Relaxed structures: Pm-3m ScPt3(110) on Pbam PbZrO3(001)

3 cells of ScPt3(110) on 1 of PbZrO3(001), with [1-10] along [100]; the film is strained by +4.7% and −1.0% in the plane and −0.9% along its normal. The learned potential PET-MAD placed the film on the substrate, for up to three pairs of terminations. DFT then relaxed up to 6 Å on each side of the interface, with the rest of the substrate held and the rest of the film rigid, and the same atoms of each slab alone.

The interface (72 O, 24 Pb, 45 Pt, 15 Sc and 24 Zr atoms), relaxed in r2SCAN+rVV10:
180
Lattice="5.8805 0 0 0 11.8044 0 0 0 50.4" pbc="T T F"
Pb 0.816 1.592 6.61
Pb 3.758 4.315 6.609
O 4.185 7.847 6.913
O 1.24 9.854 6.913
Pb 4.792 10.034 6.946
Pb 1.85 7.668 6.952
O 4.606 2.264 7.076
O 1.671 3.641 7.075
O 0.28 0.316 8.502
O 3.228 5.578 8.508
O 0.258 6.092 8.744
O 3.192 11.617 8.74
Zr 4.489 7.271 8.879
Zr 1.544 10.436 8.878
Zr 4.364 1.495 9.013
Zr 1.427 4.406 9.012
O 2.529 8.52 9.018
O 5.467 9.186 9.017
O 2.973 2.888 9.519
O 0.034 3.013 9.517
O 4.12 7.146 10.943
O 1.182 10.557 10.941
O 4.71 1.018 11.022
Pb 1.242 1.542 11
Pb 4.179 4.365 11
O 1.774 4.884 11.023
Pb 1.685 7.46 11.011
Pb 4.629 10.252 11.013
O 0.182 2.816 12.784
O 3.122 3.086 12.784
O 2.759 8.718 12.784
O 5.699 8.989 12.784
Zr 4.36 1.469 13.049
Zr 1.42 4.433 13.049
Zr 4.46 7.371 13.049
Zr 1.52 10.335 13.049
O 2.94 0 13.23
O 0 5.902 13.23
O 0 0 13.437
O 2.94 5.902 13.437
Pb 1.189 1.45 15.094
O 4.562 1.858 15.094
O 1.622 4.045 15.094
Pb 4.129 4.452 15.094
Pb 1.752 7.352 15.094
O 4.259 7.76 15.094
O 1.319 9.947 15.094
Pb 4.692 10.354 15.094
O 0 0 16.752
O 2.94 5.902 16.752
O 2.94 0 16.959
O 0 5.902 16.959
Zr 4.36 1.469 17.14
Zr 1.42 4.433 17.14
Zr 4.46 7.371 17.14
Zr 1.52 10.335 17.14
O 0.182 2.816 17.405
O 3.122 3.086 17.405
O 2.759 8.718 17.405
O 5.699 8.989 17.405
O 4.705 1.11 19.191
Pb 1.231 1.52 19.191
Pb 4.172 4.382 19.191
O 1.764 4.792 19.191
O 4.116 7.013 19.191
Pb 1.709 7.422 19.191
Pb 4.649 10.284 19.191
O 1.176 10.694 19.191
O 0.182 2.816 20.977
O 3.122 3.086 20.977
O 2.759 8.718 20.977
O 5.699 8.989 20.977
Zr 4.36 1.469 21.242
Zr 1.42 4.433 21.242
Zr 4.46 7.371 21.242
Zr 1.52 10.335 21.242
O 2.94 0 21.423
O 0 5.902 21.423
O 0 0 21.63
O 2.94 5.902 21.63
Pb 1.189 1.45 23.287
O 4.562 1.858 23.287
O 1.622 4.045 23.287
Pb 4.129 4.452 23.287
Pb 1.752 7.352 23.287
O 4.259 7.76 23.287
O 1.319 9.947 23.287
Pb 4.692 10.354 23.287
O 0 0 24.945
O 2.94 5.902 24.945
O 2.965 0.034 25.134
O 0.031 5.872 25.128
Zr 4.389 1.501 25.338
Zr 1.45 4.404 25.34
Zr 4.487 7.349 25.312
Zr 1.545 10.357 25.317
O 0.262 2.756 25.557
O 3.201 3.152 25.567
O 2.842 8.771 25.631
O 5.782 8.934 25.636
O 4.212 6.822 27.301
Pb 1.624 7.384 27.3
Pb 4.565 10.33 27.31
O 1.29 10.848 27.321
O 4.652 1.323 27.455
Pb 1.234 1.562 27.509
Pb 4.179 4.329 27.514
O 1.695 4.586 27.481
O 2.903 8.834 28.752
O 5.844 8.876 28.759
Zr 4.417 7.464 29.227
Zr 1.477 10.235 29.257
O 0.064 2.916 29.391
O 2.997 2.986 29.39
Zr 4.402 1.367 29.533
Zr 1.462 4.536 29.543
O 0.042 6.026 29.495
O 2.975 11.686 29.477
O 5.861 11.694 29.543
O 2.921 6.012 29.578
Pt 0.021 2.937 31.546
Pt 2.989 2.972 31.544
Pt 0.064 6.839 31.525
Pt 2.923 6.852 31.546
Pt 3.011 11.025 31.538
Pt 5.867 11.021 31.558
Sc 4.439 8.923 32.738
Sc 4.443 4.952 32.781
Pt 1.496 8.931 32.792
Pt 1.494 4.923 32.909
Pt 1.503 1.05 32.971
Sc 4.431 1.066 32.964
Pt 2.994 3.012 34.224
Pt 5.877 3.007 34.224
Pt 0.012 6.96 34.186
Pt 2.981 6.964 34.196
Pt 0.007 10.852 34.208
Pt 2.989 10.851 34.199
Sc 1.498 1.028 35.627
Pt 4.437 1.027 35.645
Sc 1.496 4.989 35.611
Pt 4.436 4.984 35.595
Sc 1.496 8.894 35.573
Pt 4.438 8.905 35.584
Pt 0.027 3.004 36.979
Pt 2.967 3.004 36.979
Pt 0.027 6.939 36.979
Pt 2.967 6.939 36.979
Pt 0.027 10.873 36.979
Pt 2.967 10.873 36.979
Pt 1.497 1.036 38.372
Sc 4.437 1.036 38.372
Pt 1.497 4.971 38.372
Sc 4.437 4.971 38.372
Pt 1.497 8.906 38.372
Sc 4.437 8.906 38.372
Pt 0.022 3.004 39.744
Pt 2.975 3.004 39.744
Pt 0.022 6.939 39.744
Pt 2.975 6.939 39.744
Pt 0.022 10.874 39.744
Pt 2.975 10.874 39.744
Sc 1.497 1.037 41.107
Pt 4.44 1.038 41.15
Sc 1.497 4.972 41.107
Pt 4.44 4.973 41.15
Sc 1.497 8.907 41.107
Pt 4.44 8.908 41.15
Pt 3.018 3.006 42.621
Pt 5.861 3.007 42.625
Pt 3.018 6.941 42.621
Pt 5.861 6.942 42.625
Pt 3.018 10.876 42.621
Pt 5.861 10.876 42.625
Pt 1.501 1.041 43.687
Pt 1.501 4.976 43.687
Pt 1.501 8.911 43.687
Sc 4.437 1.041 43.805
Sc 4.437 4.976 43.805
Sc 4.437 8.91 43.805

The strained slab of Pm-3m ScPt3(110) alone (45 Pt and 15 Sc atoms), relaxed in r2SCAN+rVV10:
60
Lattice="5.8805 0 0 0 11.8044 0 0 0 25.6" pbc="T T F"
Pt 3.035 3.004 6.68
Pt 5.839 3.003 6.68
Pt 3.035 6.939 6.68
Pt 5.839 6.938 6.68
Pt 3.035 10.873 6.68
Pt 5.839 10.873 6.68
Sc 4.436 1.036 7.904
Sc 4.436 4.971 7.903
Sc 4.437 8.905 7.903
Pt 1.496 1.036 7.961
Pt 1.496 4.971 7.961
Pt 1.496 8.906 7.96
Pt 0.036 3.003 9.355
Pt 2.954 3.003 9.355
Pt 0.036 6.938 9.355
Pt 2.954 6.938 9.355
Pt 0.036 10.873 9.355
Pt 2.954 10.873 9.355
Sc 1.495 1.036 10.719
Pt 4.435 1.036 10.718
Sc 1.495 4.971 10.719
Pt 4.435 4.971 10.718
Sc 1.494 8.905 10.719
Pt 4.435 8.905 10.718
Pt 0.024 3.003 12.092
Pt 2.964 3.003 12.092
Pt 0.024 6.938 12.092
Pt 2.964 6.938 12.092
Pt 0.024 10.872 12.092
Pt 2.964 10.872 12.092
Pt 1.494 1.036 13.485
Sc 4.434 1.036 13.485
Pt 1.494 4.97 13.485
Sc 4.434 4.97 13.485
Pt 1.494 8.905 13.485
Sc 4.434 8.905 13.485
Pt 0.018 3.003 14.857
Pt 2.972 3.004 14.857
Pt 0.018 6.938 14.857
Pt 2.972 6.938 14.857
Pt 0.018 10.873 14.857
Pt 2.972 10.873 14.857
Sc 1.494 1.036 16.22
Sc 1.494 4.971 16.22
Sc 1.494 8.906 16.22
Pt 4.437 1.038 16.263
Pt 4.437 4.972 16.263
Pt 4.437 8.907 16.263
Pt 3.015 3.006 17.734
Pt 5.858 3.006 17.738
Pt 3.015 6.94 17.734
Pt 5.858 6.941 17.738
Pt 3.015 10.875 17.734
Pt 5.858 10.876 17.738
Pt 1.498 1.04 18.8
Pt 1.498 4.975 18.8
Pt 1.498 8.91 18.8
Sc 4.434 1.04 18.918
Sc 4.434 4.975 18.918
Sc 4.434 8.909 18.918

The interface (72 O, 24 Pb, 45 Pt, 15 Sc and 24 Zr atoms), relaxed in r2SCAN+rVV10:
180
Lattice="5.8805 0 0 0 11.8044 0 0 0 50.4" pbc="T T F"
Pb 1.123 1.361 6.721
Pb 4.069 4.543 6.729
Pb 1.805 7.257 6.736
Pb 4.75 10.448 6.736
O 4.814 0.945 6.859
O 1.878 4.953 6.86
O 3.997 6.843 6.862
O 1.06 10.867 6.861
O 0.334 2.697 8.541
O 3.272 3.201 8.54
O 2.614 8.608 8.541
O 5.556 9.095 8.536
Zr 4.384 1.483 8.826
Zr 1.443 4.419 8.827
Zr 4.435 7.383 8.825
Zr 1.496 10.324 8.826
O 5.875 5.896 8.894
O 2.944 11.802 8.897
O 2.935 5.903 9.364
O 5.878 11.8 9.366
Pb 1.174 1.439 10.901
O 4.551 1.85 10.889
O 1.608 4.05 10.889
Pb 4.113 4.468 10.902
Pb 1.763 7.347 10.903
O 4.275 7.749 10.888
O 1.337 9.956 10.889
Pb 4.701 10.369 10.903
O 0 0 12.553
O 2.94 5.902 12.553
O 2.94 0 12.76
O 0 5.902 12.76
Zr 4.36 1.469 12.94
Zr 1.42 4.433 12.94
Zr 4.46 7.371 12.94
Zr 1.52 10.335 12.94
O 0.182 2.816 13.205
O 3.122 3.086 13.205
O 2.759 8.718 13.205
O 5.699 8.989 13.205
O 4.705 1.11 14.991
Pb 1.231 1.52 14.991
Pb 4.172 4.382 14.991
O 1.764 4.792 14.991
O 4.116 7.013 14.991
Pb 1.709 7.422 14.991
Pb 4.649 10.284 14.991
O 1.176 10.694 14.991
O 0.182 2.816 16.777
O 3.122 3.086 16.777
O 2.759 8.718 16.777
O 5.699 8.989 16.777
Zr 4.36 1.469 17.043
Zr 1.42 4.433 17.043
Zr 4.46 7.371 17.043
Zr 1.52 10.335 17.043
O 2.94 0 17.223
O 0 5.902 17.223
O 0 0 17.43
O 2.94 5.902 17.43
Pb 1.189 1.45 19.088
O 4.562 1.858 19.088
O 1.622 4.045 19.088
Pb 4.129 4.452 19.088
Pb 1.752 7.352 19.088
O 4.259 7.76 19.088
O 1.319 9.947 19.088
Pb 4.692 10.354 19.088
O 0 0 20.746
O 2.94 5.902 20.746
O 2.94 0 20.953
O 0 5.902 20.953
Zr 4.36 1.469 21.133
Zr 1.42 4.433 21.133
Zr 4.46 7.371 21.133
Zr 1.52 10.335 21.133
O 0.182 2.816 21.398
O 3.122 3.086 21.398
O 2.759 8.718 21.398
O 5.699 8.989 21.398
O 4.705 1.11 23.184
Pb 1.231 1.52 23.184
Pb 4.172 4.382 23.184
O 1.764 4.792 23.184
O 4.116 7.013 23.184
Pb 1.709 7.422 23.184
Pb 4.649 10.284 23.184
O 1.176 10.694 23.184
O 3.131 3.07 24.947
O 0.156 2.819 24.954
O 2.762 8.742 24.96
O 5.728 8.974 24.952
Zr 4.38 1.451 25.245
Zr 1.435 4.415 25.217
Zr 4.445 7.384 25.223
Zr 1.499 10.351 25.242
O 2.919 0.02 25.412
O 5.877 5.895 25.444
O 2.936 5.902 25.644
O 5.867 11.799 25.603
O 1.55 3.864 27.202
Pb 4.261 4.421 27.21
Pb 1.617 7.384 27.224
O 4.356 7.892 27.224
O 1.346 10.142 27.348
Pb 1.267 1.375 27.371
O 4.508 1.672 27.371
Pb 4.643 10.394 27.39
O 0.004 5.902 28.644
O 2.942 5.902 28.662
Zr 1.441 4.511 29.125
Zr 4.444 7.274 29.158
O 2.942 0 29.267
O 5.877 11.8 29.251
Zr 4.381 1.582 29.419
O 0.017 3.014 29.442
O 3.02 3.121 29.42
O 2.875 8.688 29.391
O 5.867 8.786 29.408
Zr 1.505 10.22 29.416
Pt 2.93 0.008 31.428
Pt 2.987 3.902 31.427
Pt 5.843 3.886 31.428
Pt 0.033 8.089 31.441
Pt 2.885 8.058 31.435
Pt 0.015 11.802 31.421
Sc 1.465 5.971 32.627
Sc 1.472 1.999 32.666
Pt 4.418 5.981 32.681
Pt 4.41 1.97 32.797
Sc 1.475 9.922 32.85
Pt 4.402 9.905 32.856
Pt 0.028 0.058 34.107
Pt 2.91 0.059 34.111
Pt 0.013 4.01 34.082
Pt 2.925 4.011 34.078
Pt 0.021 7.904 34.093
Pt 2.92 7.9 34.09
Pt 1.47 2.032 35.482
Sc 4.41 2.037 35.498
Sc 4.41 5.944 35.461
Pt 1.471 5.954 35.472
Pt 1.47 9.881 35.531
Sc 4.409 9.882 35.514
Pt 0 0.053 36.866
Pt 2.94 0.053 36.866
Pt 0 3.987 36.866
Pt 2.94 3.987 36.866
Pt 0 7.922 36.866
Pt 2.94 7.922 36.866
Sc 1.47 2.02 38.259
Pt 4.41 2.02 38.259
Sc 1.47 5.955 38.259
Pt 4.41 5.955 38.259
Sc 1.47 9.89 38.259
Pt 4.41 9.89 38.259
Pt 0.008 0.053 39.631
Pt 2.935 0.053 39.631
Pt 0.008 3.988 39.631
Pt 2.935 3.988 39.631
Pt 0.008 7.923 39.631
Pt 2.935 7.923 39.631
Pt 1.473 2.022 41.037
Sc 4.41 2.021 40.994
Pt 1.473 5.957 41.037
Sc 4.41 5.956 40.994
Pt 1.473 9.892 41.037
Sc 4.41 9.891 40.994
Pt 0.05 0.055 42.508
Pt 2.894 0.056 42.512
Pt 0.05 3.99 42.508
Pt 2.894 3.991 42.512
Pt 0.05 7.925 42.508
Pt 2.894 7.925 42.512
Pt 4.414 2.025 43.574
Pt 4.414 5.96 43.574
Pt 4.414 9.895 43.574
Sc 1.47 2.025 43.692
Sc 1.47 5.959 43.692
Sc 1.47 9.894 43.692

The interface (72 O, 24 Pb, 45 Pt, 15 Sc and 24 Zr atoms), relaxed in r2SCAN+rVV10:
180
Lattice="5.8805 0 0 0 11.8044 0 0 0 50.4" pbc="T T F"
Pb 0.816 1.592 6.541
Pb 3.758 4.315 6.54
O 4.185 7.847 6.845
O 1.24 9.854 6.844
Pb 1.85 7.668 6.883
Pb 4.792 10.034 6.877
O 4.606 2.264 7.008
O 1.671 3.641 7.007
O 0.28 0.316 8.434
O 3.228 5.578 8.439
O 0.258 6.092 8.676
O 3.192 11.617 8.672
Zr 4.489 7.271 8.81
Zr 1.544 10.436 8.809
Zr 4.364 1.495 8.945
Zr 1.427 4.406 8.944
O 2.529 8.52 8.95
O 5.467 9.186 8.949
O 0.034 3.013 9.449
O 2.973 2.888 9.451
Pb 1.242 1.542 10.932
Pb 4.179 4.365 10.932
O 4.12 7.146 10.874
Pb 1.685 7.46 10.942
Pb 4.629 10.252 10.944
O 1.182 10.557 10.873
O 4.71 1.018 10.953
O 1.774 4.884 10.954
O 0.182 2.816 12.715
O 3.122 3.086 12.715
O 2.759 8.718 12.715
O 5.699 8.989 12.715
Zr 4.36 1.469 12.981
Zr 1.42 4.433 12.981
Zr 4.46 7.371 12.981
Zr 1.52 10.335 12.981
O 2.94 0 13.161
O 0 5.902 13.161
O 0 0 13.368
O 2.94 5.902 13.368
Pb 1.189 1.45 15.026
O 4.562 1.858 15.026
O 1.622 4.045 15.026
Pb 4.129 4.452 15.026
Pb 1.752 7.352 15.026
O 4.259 7.76 15.026
O 1.319 9.947 15.026
Pb 4.692 10.354 15.026
O 0 0 16.684
O 2.94 5.902 16.684
O 2.94 0 16.891
O 0 5.902 16.891
Zr 4.36 1.469 17.071
Zr 1.42 4.433 17.071
Zr 4.46 7.371 17.071
Zr 1.52 10.335 17.071
O 0.182 2.816 17.337
O 3.122 3.086 17.337
O 2.759 8.718 17.337
O 5.699 8.989 17.337
O 4.705 1.11 19.122
Pb 1.231 1.52 19.122
Pb 4.172 4.382 19.122
O 1.764 4.792 19.122
O 4.116 7.013 19.122
Pb 1.709 7.422 19.122
Pb 4.649 10.284 19.122
O 1.176 10.694 19.122
O 0.182 2.816 20.909
O 3.122 3.086 20.909
O 2.759 8.718 20.909
O 5.699 8.989 20.909
Zr 4.36 1.469 21.174
Zr 1.42 4.433 21.174
Zr 4.46 7.371 21.174
Zr 1.52 10.335 21.174
O 2.94 0 21.354
O 0 5.902 21.354
O 0 0 21.561
O 2.94 5.902 21.561
Pb 1.189 1.45 23.219
O 4.562 1.858 23.219
O 1.622 4.045 23.219
Pb 4.129 4.452 23.219
Pb 1.752 7.352 23.219
O 4.259 7.76 23.219
O 1.319 9.947 23.219
Pb 4.692 10.354 23.219
O 0 0 24.877
O 2.94 5.902 24.877
O 0 5.911 25.117
Zr 4.386 1.532 25.253
O 0.21 2.789 25.344
Zr 1.446 4.438 25.274
Zr 4.433 7.378 25.278
O 5.64 9.036 25.341
Zr 1.489 10.285 25.254
O 2.961 11.778 25.316
O 3.055 3.036 25.548
O 2.765 8.717 25.582
Pb 1.412 1.64 27.111
Pb 4.462 10.256 27.088
O 4.887 1.216 27.282
O 0.99 10.565 27.287
O 1.253 4.487 27.406
O 4.63 7.3 27.411
Pb 1.376 7.233 27.595
Pb 4.591 4.688 27.671
O 2.942 0.011 28.838
O 3.183 3.016 28.923
O 2.7 8.813 28.905
O 2.918 5.932 29.076
Zr 4.364 1.339 29.201
Zr 1.515 10.505 29.208
Zr 1.692 4.247 29.449
Zr 4.199 7.593 29.45
O 0.213 2.734 29.555
O 5.847 5.875 29.564
O 5.678 9.073 29.568
O 0.001 0.009 29.986
Sc 0.317 1.813 31.445
Sc 5.574 9.976 31.457
Sc 5.863 5.888 31.581
Pt 3.095 1.975 31.703
Pt 2.925 5.896 31.657
Pt 2.782 9.812 31.697
Pt 1.431 3.918 32.732
Pt 4.436 7.871 32.725
Pt 4.486 3.925 32.841
Pt 1.377 7.865 32.837
Pt 4.382 0.015 32.91
Pt 1.492 11.772 32.91
Pt 0.027 1.965 34.249
Sc 2.925 1.986 34.344
Sc 2.933 5.894 34.27
Pt 5.872 5.896 34.299
Sc 2.941 9.802 34.341
Pt 5.842 9.823 34.253
Pt 1.461 3.928 35.66
Pt 4.423 3.932 35.675
Pt 1.444 7.858 35.674
Pt 4.404 7.861 35.659
Pt 1.441 11.799 35.692
Pt 4.427 11.794 35.692
Pt 2.933 1.96 37.053
Sc 5.874 1.96 37.053
Pt 2.933 5.895 37.053
Sc 5.874 5.895 37.053
Pt 2.933 9.829 37.053
Sc 5.874 9.829 37.053
Pt 1.463 3.927 38.446
Pt 4.404 3.927 38.446
Pt 1.463 7.862 38.446
Pt 4.404 7.862 38.446
Pt 1.463 11.797 38.446
Pt 4.404 11.797 38.446
Sc 2.936 1.96 39.823
Pt 5.874 1.961 39.814
Sc 2.936 5.895 39.823
Pt 5.874 5.896 39.814
Sc 2.936 9.83 39.823
Pt 5.874 9.831 39.814
Pt 1.474 3.928 41.166
Pt 4.399 3.928 41.167
Pt 1.474 7.863 41.166
Pt 4.399 7.863 41.167
Pt 1.474 11.798 41.166
Pt 4.399 11.797 41.167
Sc 0.002 1.963 42.642
Pt 2.938 1.964 42.573
Sc 0.002 5.897 42.642
Pt 2.938 5.898 42.573
Sc 0.002 9.832 42.642
Pt 2.938 9.833 42.573
Pt 1.411 3.93 43.855
Pt 4.475 3.931 43.856
Pt 1.411 7.865 43.855
Pt 4.475 7.866 43.856
Pt 1.411 11.799 43.855
Pt 4.475 11.801 43.856

The strained slab of Pm-3m ScPt3(110) alone (45 Pt and 15 Sc atoms), relaxed in r2SCAN+rVV10:
60
Lattice="5.8805 0 0 0 11.8044 0 0 0 25.6" pbc="T T F"
Sc 5.873 1.964 6.674
Sc 5.873 5.898 6.674
Sc 5.873 9.833 6.674
Pt 2.934 1.963 6.797
Pt 2.934 5.898 6.797
Pt 2.934 9.833 6.797
Pt 1.411 3.931 7.848
Pt 4.457 3.931 7.849
Pt 1.411 7.865 7.848
Pt 4.457 7.865 7.849
Pt 1.411 11.8 7.848
Pt 4.457 11.8 7.849
Pt 5.875 1.963 9.33
Pt 5.875 5.898 9.33
Pt 5.875 9.833 9.33
Sc 2.934 1.963 9.376
Sc 2.934 5.898 9.376
Sc 2.934 9.832 9.376
Pt 1.452 3.93 10.733
Pt 4.415 3.93 10.733
Pt 1.452 7.865 10.733
Pt 4.415 7.865 10.733
Pt 1.452 11.8 10.733
Pt 4.415 11.8 10.733
Pt 2.933 1.963 12.115
Sc 5.874 1.963 12.115
Pt 2.933 5.897 12.115
Sc 5.874 5.897 12.115
Pt 2.933 9.832 12.115
Sc 5.874 9.832 12.115
Pt 1.463 3.93 13.508
Pt 4.404 3.93 13.508
Pt 1.463 7.865 13.508
Pt 4.404 7.865 13.508
Pt 1.463 11.8 13.508
Pt 4.404 11.8 13.508
Sc 2.936 1.963 14.885
Pt 5.874 1.964 14.876
Sc 2.936 5.898 14.885
Pt 5.874 5.899 14.876
Sc 2.936 9.833 14.885
Pt 5.874 9.833 14.876
Pt 1.474 3.931 16.229
Pt 4.399 3.931 16.23
Pt 1.474 7.866 16.229
Pt 4.399 7.865 16.23
Pt 1.474 11.801 16.229
Pt 4.399 11.8 16.23
Pt 2.938 1.966 17.636
Pt 2.938 5.901 17.636
Pt 2.938 9.836 17.636
Sc 0.002 1.965 17.704
Sc 0.002 5.9 17.704
Sc 0.002 9.835 17.704
Pt 4.475 -0.001 18.918
Pt 1.411 3.933 18.917
Pt 4.475 3.934 18.918
Pt 1.411 7.867 18.917
Pt 4.475 7.869 18.918
Pt 1.411 11.802 18.917
